Relaxed point defects in La12Sn5S28 (P1)

Each is one defect in a periodic cell, named by the atoms that it adds and removes. Nearby atoms may have rearranged, and its site needn't be the most stable one. Unless it was free, the lattice is the bulk crystal's, which may come from another functional.

Sn in place of one S atom (La24S55Sn11, charge -2), relaxed in r2SCAN+rVV10:
90
Lattice="-5.1417 -10.769 0.0544 -5.1428 3.9712 10.021 -10.2839 6.7956 -10.0775" pbc="T T T"
S -12.547 1.445 -9.603
La -12.42 -0.983 -7.707
S -10.904 4.417 -7.555
S -14.562 -3.04 -7.344
Sn -12.791 -4.665 -7.2
Sn -12.625 2.399 -7.1
S -14.699 0.419 -6.596
S -9.807 0.845 -5.809
S -7.755 4.725 -5.308
S -12.566 -2.051 -4.801
Sn -7.515 0.99 -4.698
S -11.061 6.435 -4.683
S -9.667 -4.44 -4.583
La -10.389 3.431 -4.65
La -15.327 -1.509 -4.511
S -13.134 3.643 -4.455
La -9.931 -1.469 -4.061
Sn -7.614 -3.728 -3.084
Sn -12.828 6.949 -3.119
S -4.631 0.964 -2.965
La -12.459 -4.212 -2.874
S -15.001 0.784 -2.827
S -7.59 -0.548 -2.748
S -17.686 -1.47 -2.633
S -10.861 1.195 -2.636
S -15.931 4.149 -2.519
Sn -7.625 2.799 -2.336
S -10.77 -6.502 -2.244
S -9.335 4.56 -2.211
S -4.579 -2.757 -1.75
La -13.184 2.581 -1.676
La -7.905 -8.181 -1.599
S -14.67 -2.871 -1.635
S -10.602 -2.578 -1.464
S -7.545 -5.349 -1.225
S -12.773 5.559 -1.211
La -5.468 -0.328 -0.529
La -15.637 -0.563 -0.389
La -10.178 0.032 -0.191
S -17.911 1.466 -0.218
S -7.672 1.681 -0.208
La -15.395 10.709 -0.04
La -5.122 -4.851 0.303
La -10.218 5.88 0.296
S -2.754 0.209 0.421
S -12.987 0.258 0.434
S -11.008 3.05 0.391
S -5.774 -7.743 0.493
La -9.701 -4.491 0.53
S -7.83 -1.901 0.588
La -14.89 6.476 0.609
S -12.502 -5.367 0.67
S -12.956 8.867 0.689
S -9.587 -7.447 0.759
S -14.854 3.463 0.757
Sn -12.769 3.554 1.939
Sn -7.541 -7.208 2.027
S -12.437 5.93 2.214
S -7.372 -4.825 2.345
S -14.61 -2.794 2.314
S -5.602 0.478 2.342
La -7.186 2.941 2.325
S -4.334 -2.922 2.395
S -10.904 -2.59 2.443
S -15.906 0.549 2.399
S -9.44 0.906 2.594
Sn -7.668 -0.717 2.68
Sn -12.672 -4.374 2.987
La -12.96 -0.607 3.222
La -2.85 -0.576 3.227
S -9.343 4.653 3.404
S -10.666 -5.855 3.712
S -12.664 2.212 3.933
S -7.661 -8.46 4.02
S -7.499 -1.927 4.706
La -5.454 -4.093 4.893
La -10.385 7.179 4.954
La -10.01 -3.37 5.19
S -10.916 -0.449 5.328
S -7.367 1.985 5.253
S -12.81 -3.33 5.379
La -10.119 2.455 5.519
S -4.524 0.036 5.605
S -7.89 -5.252 5.88
La -4.758 3.037 5.917
La -7.285 -0.157 7.187
S -10.771 -5.625 7.568
S -9.319 -2.279 7.776
Sn -7.608 -3.977 7.934
S -5.47 1.457 8.606

Sn in place of one S atom (La24S55Sn11, charge -1, atomic moments summing to 0.6 μB), loosely relaxed in r2SCAN+rVV10:
90
Lattice="-5.1417 -10.769 0.0544 -5.1428 3.9712 10.021 -10.2839 6.7956 -10.0775" pbc="T T T"
S -12.506 1.422 -9.611
La -12.396 -0.988 -7.739
S -10.892 4.444 -7.558
S -14.569 -3.038 -7.37
Sn -12.816 -4.684 -7.202
Sn -12.631 2.407 -7.076
S -14.665 0.423 -6.609
S -9.999 0.899 -5.95
S -7.676 4.731 -5.291
Sn -7.625 0.759 -4.897
S -12.626 -2.171 -4.823
S -11.047 6.431 -4.672
La -10.335 3.479 -4.648
La -15.335 -1.517 -4.521
S -13.11 3.618 -4.485
S -9.556 -4.071 -4.385
La -10.203 -1.21 -3.992
Sn -12.819 6.957 -3.114
Sn -7.526 -3.698 -2.987
S -4.742 0.904 -2.951
S -7.508 -1.072 -2.908
La -12.407 -4.239 -2.801
S -14.994 0.773 -2.843
S -17.67 -1.465 -2.63
S -10.794 1.219 -2.581
S -15.917 4.133 -2.544
Sn -7.549 2.686 -2.417
S -10.706 -6.561 -2.325
S -9.242 4.508 -2.199
S -4.508 -2.822 -1.738
La -13.198 2.59 -1.727
La -7.999 -8.163 -1.603
S -14.668 -2.883 -1.632
S -10.634 -2.497 -1.383
S -12.772 5.557 -1.213
S -7.561 -5.303 -1.139
La -5.434 -0.461 -0.491
La -15.645 -0.571 -0.391
S -7.621 1.563 -0.283
S -17.918 1.455 -0.229
La -10.216 0.039 -0.056
La -15.422 10.725 -0.055
La -5.069 -4.882 0.35
S -10.955 3.052 0.309
La -10.214 5.889 0.267
S -2.78 0.233 0.417
S -5.811 -7.743 0.467
S -13.017 0.308 0.485
La -9.696 -4.4 0.64
La -14.883 6.475 0.643
S -12.49 -5.312 0.653
S -7.857 -1.883 0.657
S -14.844 3.447 0.676
S -12.953 8.86 0.684
S -9.595 -7.378 0.777
Sn -12.743 3.495 1.811
Sn -7.538 -7.191 2.035
La -7.128 2.947 2.244
S -12.424 5.871 2.236
S -14.658 -2.798 2.343
S -5.578 0.476 2.34
S -7.34 -4.815 2.383
S -4.343 -2.888 2.38
S -15.908 0.519 2.425
S -10.941 -2.491 2.519
S -9.396 0.965 2.639
Sn -7.644 -0.688 2.74
Sn -12.68 -4.318 2.98
La -2.837 -0.572 3.237
La -13.084 -0.561 3.272
S -9.301 4.626 3.379
S -10.684 -5.791 3.694
S -12.655 2.282 3.858
S -7.664 -8.453 4.02
S -7.55 -1.932 4.74
La -5.468 -4.088 4.873
La -10.47 6.942 4.913
S -7.287 1.976 5.218
La -10.076 -3.371 5.26
S -10.974 -0.332 5.35
S -12.914 -3.256 5.392
La -10.004 2.472 5.438
S -4.507 0.035 5.608
S -7.914 -5.241 5.876
La -4.739 3.057 5.931
La -7.242 -0.161 7.2
S -10.844 -5.587 7.532
S -9.307 -2.269 7.798
Sn -7.602 -3.976 7.929
S -5.443 1.464 8.615

Sn in place of one La atom (La23S56Sn11, charge +1), relaxed in r2SCAN+rVV10:
90
Lattice="-5.1417 -10.769 0.0544 -5.1428 3.9712 10.021 -10.2839 6.7956 -10.0775" pbc="T T T"
S -12.476 1.475 -9.451
S -14.759 -3.508 -7.947
La -12.314 -1.1 -7.865
Sn -12.768 -4.911 -7.524
S -10.998 4.217 -7.5
Sn -12.725 2.417 -7.075
S -14.516 0.551 -6.731
S -10.716 0.927 -6.416
S -7.651 4.841 -5.435
S -12.537 -2.074 -5.018
La -10.148 3.374 -4.762
S -13.04 3.527 -4.718
S -10.923 6.44 -4.722
La -15.228 -1.438 -4.501
S -9.635 -3.979 -4.441
La -9.926 -0.954 -4.159
S -7.924 1.558 -4.201
Sn -7.668 -3.782 -3.07
Sn -12.62 7.022 -3.1
La -12.374 -4.12 -2.968
S -14.971 0.873 -2.932
S -4.713 0.798 -2.831
S -17.567 -1.396 -2.688
S -7.37 -1.435 -2.688
S -10.853 1.203 -2.61
S -10.763 -6.6 -2.462
S -15.826 4.176 -2.536
Sn -7.594 2.821 -2.159
S -9.25 4.563 -2.249
S -4.326 -2.861 -1.667
S -14.611 -2.842 -1.734
La -13.133 2.621 -1.736
La -8.122 -8.098 -1.614
S -10.61 -2.482 -1.456
S -12.743 5.538 -1.265
S -15.58 8.527 -1.274
S -7.614 -5.185 -1.171
La -15.596 -0.52 -0.485
La -5.437 -0.607 -0.448
S -17.937 1.358 -0.333
Sn -0.441 -0.009 -0.212
S -7.603 1.476 -0.235
La -10.229 0.015 -0.062
La -5.076 -4.893 0.344
S -10.924 3.085 0.346
La -10.302 6.011 0.32
S -5.886 -7.68 0.441
S -12.986 0.303 0.474
S -2.74 0.28 0.525
S -12.528 8.433 0.542
S -14.758 3.369 0.649
S -12.545 -5.315 0.74
La -9.769 -4.313 0.669
S -7.89 -1.872 0.734
La -14.78 6.345 0.749
S -9.657 -7.323 0.777
Sn -12.692 3.414 1.914
Sn -7.597 -7.158 2.026
S -4.38 -2.824 2.325
S -15.922 0.424 2.315
La -7.146 2.948 2.325
S -7.36 -4.789 2.369
S -14.636 -2.846 2.437
S -5.534 0.488 2.367
S -12.479 5.775 2.396
S -10.972 -2.488 2.588
S -9.403 0.962 2.685
Sn -7.624 -0.656 2.791
Sn -12.713 -4.351 3.088
La -13.089 -0.528 3.248
La -2.791 -0.579 3.342
S -9.335 4.531 3.447
S -10.695 -5.783 3.809
S -7.572 -8.426 4.017
S -12.73 2.308 3.992
La -5.519 -4.027 4.824
S -7.557 -1.862 4.817
La -10.652 6.712 4.835
La -10.11 -3.291 5.315
S -7.254 1.97 5.294
S -11.023 -0.374 5.424
S -12.993 -3.327 5.483
La -10.048 2.433 5.52
S -4.405 0.076 5.738
S -7.944 -5.19 5.853
La -4.666 3.057 5.947
La -7.142 -0.107 7.265
S -10.881 -5.647 7.707
Sn -7.487 -3.991 7.917
S -9.18 -2.254 7.857

Sn in place of one La atom (La23S56Sn11, charge -1), relaxed in r2SCAN+rVV10:
90
Lattice="-5.1417 -10.769 0.0544 -5.1428 3.9712 10.021 -10.2839 6.7956 -10.0775" pbc="T T T"
S -12.486 1.466 -9.395
La -12.302 -1.089 -7.754
S -10.98 4.258 -7.496
Sn -12.842 -4.683 -7.317
S -14.556 -3.01 -7.325
Sn -12.705 2.433 -7.041
S -14.493 0.57 -6.679
S -10.696 0.963 -6.354
S -7.612 4.861 -5.333
S -12.419 -1.978 -4.757
La -10.154 3.398 -4.748
S -13.031 3.461 -4.666
S -11.003 6.384 -4.702
La -15.192 -1.578 -4.555
S -9.603 -3.963 -4.403
S -7.926 1.559 -4.23
La -9.87 -0.926 -4.116
Sn -7.626 -3.802 -3.05
Sn -12.758 6.945 -3.145
La -12.319 -4.126 -2.856
S -15.001 0.776 -2.906
S -4.739 0.785 -2.906
S -17.59 -1.485 -2.703
S -7.333 -1.453 -2.689
S -10.719 -6.638 -2.478
S -10.819 1.216 -2.547
S -15.836 4.144 -2.531
Sn -7.552 2.794 -2.182
S -9.216 4.534 -2.231
S -14.622 -2.895 -1.693
S -4.344 -2.895 -1.689
La -13.184 2.547 -1.71
La -8.101 -8.181 -1.638
S -10.534 -2.503 -1.393
S -12.74 5.506 -1.269
S -7.597 -5.227 -1.171
La -5.402 -0.609 -0.467
La -15.67 -0.592 -0.43
S -17.882 1.415 -0.254
S -7.603 1.454 -0.255
La -10.253 -0.007 -0.022
La -5.06 -4.893 0.344
La -10.254 5.919 0.277
S -5.854 -7.695 0.407
S -2.799 0.296 0.372
S -10.967 3.054 0.371
S -13.025 0.257 0.451
La -14.833 6.452 0.61
S -12.511 -5.316 0.674
La -9.715 -4.33 0.726
S -7.87 -1.888 0.732
S -14.769 3.416 0.666
S -12.831 8.727 0.667
S -9.643 -7.318 0.757
Sn -12.726 3.518 1.929
Sn -7.57 -7.201 1.986
S -14.669 -2.832 2.338
S -5.554 0.482 2.339
La -7.126 2.944 2.29
S -12.479 5.88 2.324
S -7.318 -4.832 2.378
S -4.365 -2.823 2.351
S -15.871 0.455 2.388
S -10.976 -2.471 2.574
S -9.401 0.952 2.674
Sn -7.624 -0.674 2.788
Sn -12.719 -4.323 3.018
La -2.758 -0.507 3.182
La -13.123 -0.54 3.253
S -9.339 4.546 3.361
S -10.695 -5.768 3.715
S -7.593 -8.408 4.01
S -12.719 2.328 3.966
S -7.609 -1.954 4.766
La -10.669 6.721 4.774
La -5.501 -4.059 4.858
S -7.274 1.981 5.208
La -10.167 -3.376 5.369
S -13.057 -3.277 5.375
S -11.015 -0.394 5.406
La -10.054 2.419 5.486
S -4.435 -0.009 5.554
S -7.933 -5.221 5.873
La -4.706 3.039 5.972
La -7.167 -0.153 7.154
S -10.962 -5.566 7.444
Sn -7.503 -4.015 7.938
S -9.184 -2.276 7.868
S -5.406 1.487 8.575
Sn -5.358 4.042 9.779
